Relaxed surfaces of ZrVGe (P4/nmm)

Miller indices refer to the conventional cell with roughly a = 3.7 Å, c = 7.2 Å. A slab's termination, or an adsorbate's site, needn't be the most stable one. Unless it was free, the lattice is the bulk crystal's, which may come from another functional.

A (001) slab with NH3 added as an adsorbate (Ge8H3NV8Zr8, net moment 1 μB), relaxed in r2SCAN with the first 16 atoms held:
28
Lattice="3.7276 3.7276 0 -3.7276 3.7276 0 0 0 27.6297" pbc="T T F"
Zr -0.932 2.796 6.481
Zr 2.796 2.796 6.481
Ge 0.932 0.932 7.051
Ge 0.932 4.659 7.051
V -0.932 0.932 8.878
V -2.796 2.796 8.878
V 0.932 2.796 8.878
V -0.932 4.659 8.878
Ge -0.932 2.796 10.702
Ge 2.796 2.796 10.702
Zr 0.932 0.932 11.554
Zr 0.932 4.659 11.554
Zr -0.932 2.796 13.575
Zr 2.796 2.796 13.575
Ge 0.932 0.932 14.428
Ge 0.932 4.659 14.428
V -0.933 0.933 16.246
V -2.796 2.806 16.236
V -0.931 4.661 16.246
V 0.931 2.78 16.254
Ge -0.945 2.797 18.065
Ge -0.92 6.524 18.065
Zr 0.93 0.94 18.641
Zr 0.932 4.648 18.786
N 0.904 4.977 21.168
H 0.082 5.516 21.429
H 1.732 5.492 21.46
H 0.882 4.096 21.672
